Relaxed structures from a DFT study of interstitial Li at the 30° Shockley partial in Ge (Fd-3m)

They can include metastable forms and reference structures, such as a clean host or a free molecule. Learned potentials proposed many of the starting structures, and made any amorphous part.

The defect in the dipole's cell (Ge576Li, net moment 0.7 μB), relaxed in r2SCAN:
577
Lattice="21.4749 -19.7064 0.976 20.3655 19.7064 -0.8394 0 0 16.0607" pbc="T T T"
Ge 12.517 9.418 -0.336
Ge 28.772 10.255 -0.281
Ge 17.226 6.143 -0.161
Ge 26.493 6.965 -0.194
Ge 26.473 9.415 -0.2
Ge 14.856 10.231 -0.211
Ge 14.888 12.701 -0.188
Ge 21.941 2.86 -0.055
Ge 17.28 3.685 -0.092
Ge 24.242 3.688 -0.083
Ge 24.188 6.141 -0.138
Ge 19.547 6.958 -0.133
Ge 19.529 9.416 -0.147
Ge 21.848 10.233 -0.144
Ge 21.856 12.692 -0.113
Ge 17.226 13.514 -0.121
Ge 24.171 13.513 -0.142
Ge 24.208 15.97 -0.073
Ge 17.29 15.975 -0.038
Ge 19.628 16.808 -0.016
Ge 19.745 -0.418 0.085
Ge 15.2 0.404 0.074
Ge 22.043 0.405 0.06
Ge 12.935 -0.43 0.157
Ge 12.971 -2.9 0.288
Ge 26.88 -2.87 0.265
Ge 29.323 -6.954 0.421
Ge 10.749 -6.301 0.46
Ge 31.669 -6.124 0.525
Ge 10.742 -3.895 0.46
Ge 31.669 -3.628 0.471
Ge 8.412 -7.021 0.584
Ge 6.144 -2.896 0.703
Ge 34.063 -2.853 0.89
Ge 6.203 -0.411 0.877
Ge 3.947 0.427 0.976
Ge 41.298 -0.427 1.111
Ge 39.015 0.42 1.171
Ge 4.232 2.885 1.198
Ge 6.6 3.685 1.277
Ge 34.314 -0.379 1.364
Ge 6.647 6.152 1.366
Ge 34.567 3.776 1.492
Ge 34.587 6.215 1.538
Ge 8.997 6.936 1.58
Ge 11.348 10.262 1.643
Ge 32.261 3.014 1.715
Ge 13.713 6.133 1.749
Ge 29.958 7.014 1.67
Ge 29.945 9.453 1.694
Ge 9.6 -0.653 1.795
Ge 11.436 2.808 1.754
Ge 13.755 3.668 1.836
Ge 27.666 6.16 1.8
Ge 16.041 6.956 1.831
Ge 16.033 9.42 1.81
Ge 25.315 10.228 1.818
Ge 25.316 12.678 1.845
Ge 18.459 2.862 1.939
Ge 25.415 2.869 1.923
Ge 20.77 3.681 1.942
Ge 27.706 3.706 1.853
Ge 20.714 6.136 1.883
Ge 23.026 6.956 1.871
Ge 23.004 9.41 1.859
Ge 18.361 10.235 1.858
Ge 18.38 12.696 1.89
Ge 20.705 13.517 1.905
Ge 30.079 -0.39 2.026
Ge 25.548 0.414 2.015
Ge 20.758 15.975 1.983
Ge 23.079 16.806 1.96
Ge 16.287 -0.42 2.135
Ge 23.249 -0.419 2.057
Ge 11.75 0.382 2.138
Ge 18.586 0.408 2.091
Ge 18.767 -16.814 2.19
Ge 21.09 -15.985 2.168
Ge 21.139 -13.527 2.245
Ge 21.065 -3.691 2.206
Ge 16.421 -2.876 2.225
Ge 23.377 -2.873 2.21
Ge 16.529 -12.684 2.305
Ge 23.466 -12.709 2.261
Ge 16.527 -10.234 2.331
Ge 23.481 -10.248 2.292
Ge 18.838 -9.418 2.29
Ge 25.81 -9.436 2.341
Ge 18.813 -6.965 2.278
Ge 25.798 -6.971 2.319
Ge 14.174 -6.164 2.347
Ge 21.126 -6.147 2.265
Ge 14.129 -3.711 2.293
Ge 28.079 -3.685 2.313
Ge 28.127 -6.151 2.404
Ge 9.583 -3.01 2.434
Ge 30.401 -2.828 2.405
Ge 32.252 0.662 2.383
Ge 30.493 -10.284 2.509
Ge 11.897 -9.457 2.455
Ge 11.883 -7.019 2.48
Ge 32.849 -6.958 2.579
Ge 7.257 -6.217 2.611
Ge 7.279 -3.779 2.656
Ge 35.197 -6.17 2.785
Ge 7.576 0.374 2.801
Ge 35.253 -3.703 2.894
Ge 37.619 -2.897 2.955
Ge 2.832 -0.428 2.978
Ge 0.549 0.417 3.039
Ge 37.903 -0.439 3.172
Ge 35.654 0.418 3.306
Ge 7.8 2.823 3.265
Ge 35.701 2.903 3.45
Ge 10.176 6.077 3.623
Ge 33.432 7.017 3.567
Ge 10.171 3.581 3.688
Ge 31.099 3.891 3.691
Ge 31.094 6.298 3.69
Ge 12.511 6.934 3.729
Ge 12.518 9.419 3.681
Ge 28.789 10.238 3.733
Ge 26.504 6.97 3.819
Ge 26.479 9.421 3.814
Ge 14.854 10.238 3.805
Ge 14.879 12.711 3.835
Ge 14.95 2.853 3.887
Ge 28.868 2.904 3.858
Ge 17.272 3.678 3.926
Ge 24.251 3.685 3.93
Ge 17.219 6.138 3.856
Ge 24.2 6.141 3.875
Ge 19.541 6.955 3.883
Ge 19.528 9.414 3.867
Ge 21.847 10.234 3.871
Ge 21.863 12.693 3.9
Ge 17.219 13.517 3.902
Ge 24.181 13.514 3.87
Ge 24.229 15.973 3.936
Ge 28.898 0.436 4.007
Ge 21.95 2.862 3.959
Ge 17.275 15.978 3.99
Ge 19.611 16.807 4.006
Ge 19.794 -0.415 4.087
Ge 26.637 -0.418 4.071
Ge 15.074 0.401 4.124
Ge 22.092 0.408 4.063
Ge 22.22 -16.818 4.168
Ge 17.641 -15.976 4.224
Ge 24.559 -15.989 4.19
Ge 17.594 -3.695 4.231
Ge 24.557 -3.698 4.24
Ge 19.896 -2.87 4.202
Ge 12.767 -0.457 4.236
Ge 17.673 -13.519 4.292
Ge 24.619 -13.529 4.271
Ge 19.989 -12.701 4.263
Ge 26.959 -12.719 4.339
Ge 19.994 -10.243 4.294
Ge 15.369 -9.42 4.349
Ge 22.314 -9.427 4.296
Ge 15.346 -6.97 4.342
Ge 22.292 -6.969 4.282
Ge 24.615 -6.156 4.31
Ge 17.652 -6.149 4.287
Ge 12.972 -2.903 4.311
Ge 26.872 -2.866 4.282
Ge 13.07 -10.26 4.431
Ge 26.985 -10.249 4.362
Ge 29.335 -6.954 4.437
Ge 29.325 -9.438 4.488
Ge 10.701 -6.172 4.484
Ge 31.673 -6.101 4.543
Ge 10.684 -3.709 4.492
Ge 31.694 -3.608 4.476
Ge 8.409 -7.021 4.601
Ge 6.187 -2.926 4.708
Ge 6.4 -0.46 4.823
Ge 34.079 -2.863 4.894
Ge 4.098 0.407 4.941
Ge 32.315 0.635 4.954
Ge 41.23 -0.427 5.172
Ge 38.945 0.417 5.248
Ge 4.254 2.875 5.201
Ge 34.453 -0.431 5.267
Ge 6.615 3.676 5.272
Ge 6.657 6.146 5.37
Ge 34.587 3.784 5.481
Ge 34.594 6.22 5.549
Ge 32.293 2.996 5.598
Ge 9.003 6.935 5.59
Ge 29.953 7.02 5.738
Ge 29.944 9.456 5.737
Ge 11.347 10.266 5.659
Ge 11.405 2.79 5.784
Ge 13.702 6.121 5.769
Ge 27.661 6.163 5.823
Ge 16.034 6.949 5.846
Ge 16.03 9.415 5.823
Ge 25.313 10.225 5.833
Ge 30.262 -0.377 5.921
Ge 25.411 2.868 5.947
Ge 13.737 3.65 5.857
Ge 27.7 3.71 5.865
Ge 20.716 6.137 5.895
Ge 23.028 6.955 5.882
Ge 23.003 9.409 5.873
Ge 18.361 10.23 5.872
Ge 18.384 12.691 5.902
Ge 25.31 12.674 5.865
Ge 20.71 13.515 5.917
Ge 18.464 2.862 5.951
Ge 20.774 3.681 5.955
Ge 20.766 15.974 5.99
Ge 23.09 16.808 5.965
Ge 16.325 -0.422 6.1
Ge 23.224 -0.42 6.104
Ge 18.614 0.409 6.072
Ge 25.514 0.413 6.078
Ge 18.756 -16.816 6.216
Ge 21.081 -15.985 6.192
Ge 21.064 -3.692 6.223
Ge 16.426 -2.877 6.231
Ge 23.374 -2.874 6.227
Ge 21.134 -13.525 6.264
Ge 16.534 -12.68 6.315
Ge 23.46 -12.704 6.28
Ge 16.528 -10.231 6.346
Ge 23.481 -10.243 6.308
Ge 18.839 -9.417 6.307
Ge 18.812 -6.964 6.297
Ge 25.805 -6.964 6.333
Ge 21.124 -6.148 6.284
Ge 14.135 -3.714 6.314
Ge 28.101 -3.667 6.322
Ge 11.576 0.357 6.262
Ge 11.898 -9.461 6.443
Ge 25.812 -9.429 6.358
Ge 11.888 -7.025 6.442
Ge 14.18 -6.167 6.355
Ge 28.137 -6.138 6.412
Ge 30.434 -2.81 6.398
Ge 30.495 -10.285 6.523
Ge 32.841 -6.955 6.594
Ge 7.249 -6.223 6.633
Ge 9.55 -2.999 6.583
Ge 7.256 -3.787 6.704
Ge 35.186 -6.164 6.813
Ge 35.234 -3.694 6.916
Ge 2.9 -0.425 6.934
Ge 7.391 0.412 6.926
Ge 37.592 -2.888 6.983
Ge 0.614 0.417 7.009
Ge 37.748 -0.419 7.24
Ge 9.529 -0.647 7.258
Ge 7.764 2.845 7.299
Ge 35.45 0.454 7.364
Ge 35.659 2.919 7.474
Ge 10.167 6.081 7.643
Ge 33.434 7.017 7.581
Ge 10.153 3.588 7.71
Ge 31.154 3.704 7.689
Ge 31.142 6.168 7.695
Ge 12.505 6.935 7.745
Ge 12.517 9.418 7.694
Ge 28.772 10.255 7.749
Ge 26.493 6.966 7.836
Ge 26.473 9.415 7.83
Ge 14.856 10.232 7.819
Ge 14.886 12.702 7.843
Ge 29.065 0.452 7.939
Ge 14.966 2.852 7.899
Ge 28.867 2.898 7.866
Ge 17.28 3.685 7.938
Ge 24.243 3.687 7.946
Ge 17.226 6.143 7.869
Ge 24.188 6.141 7.892
Ge 19.547 6.958 7.897
Ge 19.529 9.416 7.883
Ge 21.848 10.233 7.886
Ge 21.857 12.691 7.917
Ge 17.224 13.515 7.91
Ge 24.171 13.513 7.888
Ge 21.941 2.86 7.975
Ge 17.288 15.976 7.992
Ge 24.208 15.97 7.957
Ge 19.626 16.808 8.014
Ge 19.746 -0.418 8.115
Ge 26.761 -0.414 8.054
Ge 15.2 0.404 8.105
Ge 22.044 0.405 8.089
Ge 22.235 -16.818 8.176
Ge 17.617 -15.98 8.245
Ge 24.573 -15.991 8.195
Ge 17.585 -3.693 8.249
Ge 19.888 -2.872 8.219
Ge 12.935 -0.43 8.188
Ge 17.663 -13.521 8.31
Ge 24.626 -13.53 8.279
Ge 19.982 -12.703 8.281
Ge 26.966 -12.726 8.348
Ge 19.994 -10.244 8.309
Ge 22.315 -9.426 8.313
Ge 22.298 -6.967 8.296
Ge 24.62 -6.151 8.323
Ge 17.64 -6.148 8.304
Ge 24.564 -3.691 8.251
Ge 12.971 -2.901 8.319
Ge 26.886 -2.866 8.29
Ge 26.987 -10.254 8.375
Ge 13.052 -10.243 8.447
Ge 15.363 -9.426 8.365
Ge 15.335 -6.976 8.36
Ge 29.324 -9.437 8.501
Ge 29.33 -6.953 8.452
Ge 10.749 -6.301 8.49
Ge 10.742 -3.895 8.49
Ge 31.673 -3.599 8.492
Ge 8.412 -7.021 8.614
Ge 31.665 -6.095 8.558
Ge 6.144 -2.896 8.733
Ge 34.042 -2.84 8.919
Ge 6.203 -0.411 8.907
Ge 3.947 0.427 9.006
Ge 41.296 -0.427 9.142
Ge 39.011 0.418 9.204
Ge 4.232 2.885 9.228
Ge 6.601 3.685 9.307
Ge 34.27 -0.391 9.38
Ge 6.648 6.152 9.396
Ge 34.565 3.773 9.525
Ge 34.586 6.212 9.569
Ge 8.997 6.937 9.609
Ge 32.261 3.003 9.746
Ge 29.958 7.014 9.7
Ge 29.945 9.453 9.724
Ge 11.348 10.265 9.673
Ge 9.6 -0.653 9.825
Ge 11.436 2.808 9.784
Ge 13.713 6.133 9.779
Ge 27.666 6.162 9.83
Ge 16.033 9.42 9.839
Ge 25.315 10.228 9.848
Ge 13.755 3.668 9.866
Ge 27.705 3.708 9.88
Ge 20.714 6.136 9.914
Ge 16.042 6.956 9.861
Ge 23.026 6.956 9.901
Ge 23.004 9.41 9.89
Ge 18.361 10.235 9.888
Ge 18.38 12.696 9.919
Ge 25.316 12.678 9.875
Ge 20.705 13.516 9.935
Ge 30.095 -0.401 10.026
Ge 25.548 0.412 10.04
Ge 18.459 2.862 9.969
Ge 25.415 2.868 9.953
Ge 20.77 3.68 9.972
Ge 20.758 15.975 10.012
Ge 23.079 16.806 9.99
Ge 23.249 -0.419 10.086
Ge 18.587 0.408 10.121
Ge 18.766 -16.816 10.221
Ge 21.088 -15.986 10.199
Ge 21.066 -3.691 10.235
Ge 23.377 -2.873 10.237
Ge 16.287 -0.42 10.165
Ge 11.75 0.382 10.168
Ge 21.139 -13.527 10.275
Ge 16.528 -12.684 10.335
Ge 23.465 -12.71 10.291
Ge 23.48 -10.249 10.322
Ge 18.838 -9.419 10.32
Ge 18.813 -6.965 10.308
Ge 25.797 -6.972 10.348
Ge 21.126 -6.147 10.295
Ge 14.129 -3.711 10.323
Ge 28.082 -3.685 10.339
Ge 16.421 -2.876 10.255
Ge 16.526 -10.235 10.361
Ge 25.809 -9.436 10.37
Ge 14.174 -6.164 10.377
Ge 28.126 -6.151 10.43
Ge 30.4 -2.826 10.422
Ge 32.241 0.641 10.366
Ge 30.494 -10.283 10.538
Ge 11.897 -9.457 10.486
Ge 11.883 -7.019 10.51
Ge 9.583 -3.01 10.464
Ge 32.846 -6.955 10.6
Ge 7.257 -6.217 10.642
Ge 7.279 -3.779 10.686
Ge 35.195 -6.169 10.816
Ge 7.576 0.374 10.831
Ge 35.248 -3.702 10.904
Ge 37.614 -2.897 10.985
Ge 2.833 -0.428 11.007
Ge 0.549 0.416 11.068
Ge 37.896 -0.439 11.205
Ge 35.64 0.406 11.302
Ge 7.8 2.823 11.295
Ge 35.701 2.89 11.477
Ge 33.431 7.017 11.596
Ge 10.171 3.581 11.718
Ge 31.101 3.892 11.718
Ge 10.176 6.077 11.653
Ge 31.095 6.298 11.719
Ge 12.518 9.418 11.709
Ge 12.511 6.934 11.758
Ge 26.504 6.971 11.848
Ge 26.479 9.421 11.844
Ge 14.855 10.236 11.835
Ge 28.79 10.238 11.763
Ge 14.951 2.852 11.918
Ge 28.868 2.911 11.887
Ge 17.219 6.137 11.886
Ge 24.2 6.141 11.905
Ge 19.541 6.955 11.913
Ge 19.528 9.414 11.897
Ge 21.847 10.234 11.901
Ge 14.88 12.708 11.861
Ge 21.863 12.693 11.93
Ge 17.219 13.515 11.931
Ge 24.181 13.514 11.9
Ge 28.883 0.442 11.977
Ge 21.949 2.862 11.989
Ge 17.273 3.677 11.956
Ge 24.251 3.685 11.959
Ge 17.276 15.977 12.016
Ge 24.229 15.973 11.966
Ge 19.612 16.807 12.036
Ge 19.794 -0.415 12.117
Ge 26.629 -0.418 12.103
Ge 22.092 0.408 12.092
Ge 22.22 -16.819 12.198
Ge 24.559 -15.99 12.221
Ge 19.896 -2.87 12.232
Ge 15.074 0.4 12.154
Ge 17.638 -15.978 12.254
Ge 17.673 -13.521 12.322
Ge 24.619 -13.529 12.302
Ge 19.988 -12.702 12.293
Ge 19.994 -10.243 12.324
Ge 22.313 -9.428 12.326
Ge 22.291 -6.97 12.312
Ge 24.613 -6.157 12.339
Ge 17.652 -6.149 12.317
Ge 17.594 -3.695 12.262
Ge 24.553 -3.699 12.269
Ge 12.972 -2.903 12.341
Ge 26.868 -2.867 12.304
Ge 12.767 -0.457 12.266
Ge 26.959 -12.719 12.369
Ge 26.985 -10.249 12.392
Ge 15.369 -9.42 12.379
Ge 15.346 -6.97 12.372
Ge 13.07 -10.26 12.461
Ge 29.325 -9.438 12.517
Ge 29.334 -6.954 12.463
Ge 10.701 -6.172 12.515
Ge 10.684 -3.709 12.522
Ge 31.695 -3.606 12.49
Ge 8.409 -7.021 12.631
Ge 31.672 -6.101 12.566
Ge 6.187 -2.926 12.739
Ge 34.082 -2.864 12.914
Ge 6.401 -0.46 12.853
Ge 32.308 0.643 12.942
Ge 4.099 0.407 12.971
Ge 41.233 -0.428 13.202
Ge 4.255 2.875 13.231
Ge 34.451 -0.427 13.285
Ge 38.948 0.417 13.272
Ge 6.615 3.676 13.302
Ge 6.657 6.146 13.4
Ge 34.587 3.781 13.505
Ge 32.291 2.995 13.627
Ge 34.593 6.218 13.577
Ge 9.003 6.935 13.62
Ge 11.347 10.263 13.688
Ge 11.404 2.791 13.815
Ge 13.702 6.121 13.799
Ge 29.953 7.02 13.767
Ge 29.944 9.457 13.768
Ge 30.219 -0.367 13.905
Ge 13.737 3.65 13.887
Ge 27.698 3.712 13.893
Ge 20.716 6.137 13.926
Ge 27.66 6.164 13.854
Ge 16.034 6.948 13.877
Ge 23.028 6.955 13.912
Ge 16.03 9.414 13.853
Ge 23.003 9.409 13.903
Ge 18.361 10.229 13.903
Ge 25.313 10.225 13.864
Ge 18.385 12.691 13.931
Ge 25.31 12.674 13.896
Ge 20.71 13.515 13.947
Ge 18.464 2.862 13.981
Ge 25.41 2.87 13.977
Ge 20.773 3.682 13.985
Ge 20.767 15.974 14.02
Ge 23.091 16.808 13.996
Ge 16.325 -0.422 14.13
Ge 23.221 -0.42 14.136
Ge 18.614 0.409 14.103
Ge 25.51 0.415 14.108
Ge 18.756 -16.816 14.244
Ge 21.081 -15.985 14.222
Ge 21.134 -13.526 14.294
Ge 16.533 -12.681 14.344
Ge 23.46 -12.704 14.31
Ge 23.48 -10.243 14.338
Ge 18.839 -9.418 14.337
Ge 18.811 -6.964 14.328
Ge 21.124 -6.148 14.314
Ge 14.135 -3.714 14.344
Ge 21.062 -3.692 14.253
Ge 16.426 -2.877 14.261
Ge 23.372 -2.874 14.256
Ge 11.576 0.357 14.292
Ge 16.528 -10.232 14.376
Ge 25.811 -9.43 14.387
Ge 25.803 -6.964 14.362
Ge 14.18 -6.167 14.385
Ge 28.137 -6.142 14.439
Ge 28.08 -3.671 14.353
Ge 30.416 -2.821 14.407
Ge 11.898 -9.461 14.473
Ge 11.888 -7.025 14.473
Ge 30.494 -10.285 14.552
Ge 32.846 -6.957 14.613
Ge 9.55 -2.999 14.614
Ge 7.249 -6.223 14.663
Ge 7.256 -3.787 14.735
Ge 35.19 -6.168 14.84
Ge 35.24 -3.698 14.933
Ge 37.597 -2.891 15.011
Ge 2.901 -0.425 14.965
Ge 0.615 0.417 15.038
Ge 7.39 0.412 14.956
Ge 9.529 -0.647 15.289
Ge 37.76 -0.423 15.266
Ge 7.764 2.845 15.329
Ge 35.464 0.458 15.378
Ge 35.66 2.925 15.501
Ge 33.435 7.016 15.609
Ge 10.153 3.588 15.741
Ge 31.156 3.707 15.717
Ge 10.167 6.081 15.673
Ge 31.141 6.17 15.726
Ge 12.506 6.935 15.776
Ge 14.966 2.852 15.929
Ge 28.867 2.906 15.895
Li 31.986 -0.783 15.961
Ge 29.051 0.456 15.97
Ge 26.75 -0.421 16.087
Ge 22.236 -16.818 16.206
Ge 24.573 -15.991 16.225
Ge 19.887 -2.872 16.249
Ge 17.62 -15.979 16.273
Ge 17.663 -13.52 16.34
Ge 24.626 -13.53 16.309
Ge 19.982 -12.703 16.311
Ge 19.994 -10.244 16.34
Ge 22.315 -9.427 16.343
Ge 22.297 -6.968 16.327
Ge 17.64 -6.148 16.334
Ge 17.585 -3.693 16.279
Ge 24.558 -3.693 16.283
Ge 26.966 -12.726 16.378
Ge 26.986 -10.254 16.405
Ge 15.363 -9.427 16.395
Ge 15.335 -6.976 16.39
Ge 24.62 -6.152 16.354
Ge 13.052 -10.243 16.477
Ge 29.325 -9.44 16.531
